Relaxed surfaces of N2H16CdC6O11 (C2/c)

Miller indices refer to the conventional cell with roughly a = 7.1 Å, b = 8.0 Å, c = 23.4 Å, beta = 92.1°. A slab's termination, or an adsorbate's site, needn't be the most stable one. Unless it was free, the lattice is the bulk crystal's, which may come from another functional.

A (001) slab (12 C, 2 Cd, 32 H, 4 N and 22 O atoms), relaxed in r2SCAN+rVV10 with the first 44 atoms held:
72
Lattice="5.2194 0 0 -0.6913 5.1735 0 0 0 36.5322" pbc="T T F"
O 0.075 3.063 11.61
C 1.063 2.317 11.736
H 1.017 0.293 12.421
H 3.866 3.559 12.756
C 1.158 1.286 12.856
O 3.286 4.231 13.167
H 2.168 1.32 13.279
H 2.546 3.79 13.636
N 0.183 1.479 13.89
H 4.687 0.772 14.033
O 1.077 3.449 14.609
C 0.224 2.556 14.667
O 3.451 1.724 15.736
C 4.304 2.618 15.678
H -0.159 4.402 16.312
N 4.345 3.694 16.455
H 1.982 1.384 16.709
H 2.36 3.854 17.066
O 1.242 0.943 17.177
C 3.37 3.888 17.489
H 0.662 1.615 17.589
H 3.511 4.88 17.924
H 1.698 0.249 18.635
C 3.465 2.857 18.609
O 4.453 2.11 18.735
O 2.466 2.827 19.401
H 1.57 4.148 19.454
O 1.143 5.048 19.543
H -0.302 5.037 20.353
Cd 3.137 1.239 20.882
O 4.089 4.975 20.882
H 4.137 4.145 21.411
O 4.317 2.711 22.22
H 0.047 2.408 22.31
O 1.475 1.694 22.362
O 1.757 4.993 23.028
H 3.928 2.797 23.129
C 1.577 0.7 23.155
H 4.797 0.387 23.84
H 2.437 3.643 24.175
C 0.543 0.658 24.275
O 3.18 3.157 24.586
H 0.443 1.663 24.697
H 2.841 2.365 25.055
H 0.488 2.465 7.135
O 2.602 0.787 7.347
C 2.707 5.058 7.259
H 4.357 2.985 7.765
O 2.841 3.943 7.811
O 0.018 2.592 7.97
H 0.29 0.951 8.85
Cd 1.248 3.89 9.489
O 0.416 0.319 9.579
H 4.751 0.19 10.008
O 3.318 0.086 10.785
H 2.911 0.994 10.876
O 2.059 2.35 10.941
H 2.792 4.898 11.696
N 0.161 4.893 25.31
H -0.439 4.082 25.428
O 2.714 0.839 26.024
C 1.24 5.047 26.083
C 1.458 3.911 27.019
O 0.686 2.938 27.089
H 3.15 4.891 27.633
N 2.61 4.025 27.748
H 0.396 1.477 27.949
O 0.195 0.661 28.461
H 2.606 2.147 28.623
C 3.106 3.101 28.558
H 4.045 3.325 29.036
H 0.018 0.98 29.349

A (001) slab (12 C, 2 Cd, 32 H, 4 N and 22 O atoms), relaxed in r2SCAN+rVV10:
72
Lattice="5.2194 0 0 -0.6913 5.1735 0 0 0 36.2067" pbc="T T F"
C 3.318 0.003 7.088
O 1.829 4.273 7.134
H 4.988 1.001 7.72
N 4.34 0.242 7.891
H 1.66 2.68 8.123
H 4.102 3.488 8.598
O 1.296 1.971 8.681
H 2.034 1.425 9.022
C 3.971 4.505 8.981
H -0.294 4.815 9.414
C 2.931 4.473 10.09
O 2.723 0.155 10.183
H 0.606 2.385 10.151
O 3.063 3.513 10.919
H 4.492 2.791 10.968
O 0.218 2.476 11.059
H 0.4 1.042 11.874
O 0.457 0.222 12.418
Cd 1.397 3.944 12.396
H 4.84 0.15 12.934
O 3.391 0.137 13.733
H 2.968 1.039 13.825
O 2.075 2.363 13.881
O 0.085 3.073 14.545
H 2.835 4.935 14.642
C 1.076 2.329 14.672
H 1.037 0.305 15.354
H 3.869 3.569 15.693
C 1.172 1.297 15.791
O 3.289 4.242 16.102
H 2.18 1.335 16.217
H 2.55 3.802 16.573
N 0.193 1.485 16.821
H 4.697 0.775 16.959
O 1.077 3.455 17.549
C 0.227 2.559 17.601
C 4.301 2.615 18.606
O 3.451 1.718 18.658
H -0.169 4.399 19.248
N 4.335 3.689 19.385
H 1.978 1.371 19.634
H 2.348 3.838 19.99
O 1.24 0.932 20.105
C 3.356 3.876 20.416
H 0.659 1.605 20.514
H 3.491 4.869 20.853
C 3.453 2.844 21.535
H 1.693 0.239 21.565
O 4.443 2.101 21.662
O 2.453 2.811 22.326
H 1.56 4.135 22.381
O 1.137 5.036 22.473
H -0.312 5.023 23.273
Cd 3.131 1.23 23.81
O 4.071 4.951 23.789
H 4.128 4.132 24.332
O 4.31 2.697 25.147
H 0.036 2.383 25.238
O 1.465 1.661 25.287
O 1.805 5.018 26.023
C 1.597 0.7 26.116
H 3.922 2.789 26.055
H 4.822 0.359 26.793
C 0.557 0.669 27.225
H 2.494 3.749 27.184
O 3.232 3.203 27.526
H 0.426 1.685 27.608
H 2.868 2.494 28.084
N 0.188 4.931 28.316
H -0.46 4.172 28.487
O 2.7 0.9 29.072
C 1.21 5.171 29.119

A (001) slab (24 C, 4 Cd, 64 H, 8 N and 44 O atoms), relaxed in r2SCAN+rVV10 with the first 92 atoms held:
144
Lattice="5.2194 0 0 1.3827 10.3469 0 0 0 37.3438" pbc="T T F"
O 3.717 4.694 11.61
O 4.409 9.867 11.61
C 2.847 3.813 11.736
C 3.538 8.986 11.736
H 0.847 4.127 12.421
H 1.538 9.3 12.421
H 3.707 0.87 12.756
H 4.398 6.043 12.756
C 1.812 3.855 12.856
C 2.504 9.028 12.856
O 4.449 1.356 13.167
O 5.141 6.529 13.167
H 1.712 2.85 13.279
H 2.404 8.023 13.279
H 4.11 2.148 13.636
H 4.802 7.321 13.636
N 2.133 4.796 13.89
N 2.825 9.969 13.89
H 0.835 0.426 14.033
H 1.527 5.599 14.033
O 3.967 3.649 14.609
O 4.659 8.823 14.609
C 3.195 4.613 14.667
C 3.886 9.786 14.667
C 2.716 0.561 15.678
O 1.943 1.524 15.736
C 3.407 5.734 15.678
O 2.635 6.698 15.736
H 5.075 4.748 16.312
H 5.767 9.921 16.312
N 3.777 0.378 16.455
N 4.469 5.551 16.455
H 1.8 3.026 16.709
H 2.492 8.199 16.709
H 4.199 2.324 17.066
H 4.89 7.497 17.066
O 1.461 3.817 17.177
O 2.153 8.991 17.177
C 4.098 1.319 17.489
C 4.79 6.492 17.489
H 2.204 4.303 17.589
H 2.895 9.477 17.589
H 5.064 1.047 17.924
H 5.755 6.22 17.924
C 3.064 1.361 18.609
H 0.713 3.457 18.635
C 3.755 6.534 18.609
H 1.405 8.631 18.635
O 2.193 0.48 18.735
O 2.885 5.653 18.735
O 3.167 2.354 19.401
O 3.858 7.528 19.401
H 4.595 3.068 19.454
O 5.544 3.372 19.543
H 5.286 8.242 19.454
O 6.235 8.545 19.543
H 5.724 4.806 20.353
H 6.415 9.979 20.353
O 5.081 0.462 20.882
Cd 1.504 1.9 20.882
O 5.772 5.635 20.882
Cd 2.196 7.073 20.882
H 4.252 0.524 21.411
H 4.943 5.698 21.411
O 2.807 0.535 22.22
O 3.498 5.709 22.22
H 3.072 4.808 22.31
H 3.763 9.982 22.31
O 2.175 3.487 22.362
O 2.866 8.661 22.362
O 5.408 2.771 23.028
O 6.099 7.944 23.028
H 2.943 0.909 23.129
H 3.634 6.083 23.129
C 1.176 3.517 23.155
C 1.868 8.691 23.155
H 0.439 0.367 23.84
H 1.13 5.541 23.84
H 3.979 2.275 24.175
H 4.671 7.449 24.175
C 1.272 4.548 24.275
C 1.963 9.721 24.275
O 3.399 1.603 24.586
O 4.091 6.777 24.586
H 2.281 4.514 24.697
H 2.973 9.688 24.697
H 2.66 2.044 25.055
H 3.351 7.218 25.055
N 5.516 4.354 25.309
N 6.208 9.528 25.309
H 4.8 5.062 25.452
H 5.492 10.236 25.452
O 4.631 6.025 6.447
C 5.443 6.583 7.061
H 3.977 9.253 7.318
H 3.142 2.191 7.391
H 3.059 4.924 7.404
O 1.022 7.275 7.56
O 3.812 1.675 7.859
O 2.684 4.172 7.874
H 3.411 0.771 8.011
O 4.044 9.649 8.19
H 1.755 4.468 8.283
O 5.71 4.839 8.817
H 2.66 9.798 8.895
Cd 4.269 3.365 9.361
O 1.831 9.905 9.464
H 5.896 5.413 9.576
Cd 5.262 8.667 9.662
H 0.423 0.46 9.85
O 0.303 1.914 10.702
O 1.067 6.949 10.724
H 1.247 2.217 10.828
O 2.701 2.848 10.913
H 2.02 7.205 10.854
O 3.474 7.972 10.973
H 5.136 1.774 11.6
H 5.888 6.841 11.624
O 1.176 2.379 26.04
C 5.543 3.276 26.084
O 1.856 7.545 26.059
C 6.224 8.449 26.097
C 4.37 3.216 27.046
C 5.062 8.406 27.035
O 3.547 4.139 27.102
O 4.215 9.306 27.096
H 5.071 1.41 27.684
N 4.308 2.084 27.75
H 5.766 6.571 27.746
N 4.99 7.255 27.795
H 2.117 4.669 28.01
H 2.786 9.801 27.991
H 2.35 2.188 28.464
O 1.391 5.128 28.477
O 1.991 10.089 28.486
C 3.979 6.956 28.58
H 3.13 7.62 28.617
C 3.357 1.92 28.795
H 0.928 4.471 29.014
H 3.346 0.883 29.126
H 4.014 6.025 29.122
H 2.272 10.128 29.404
C 3.652 2.816 30.049
O 4.549 3.591 30.091
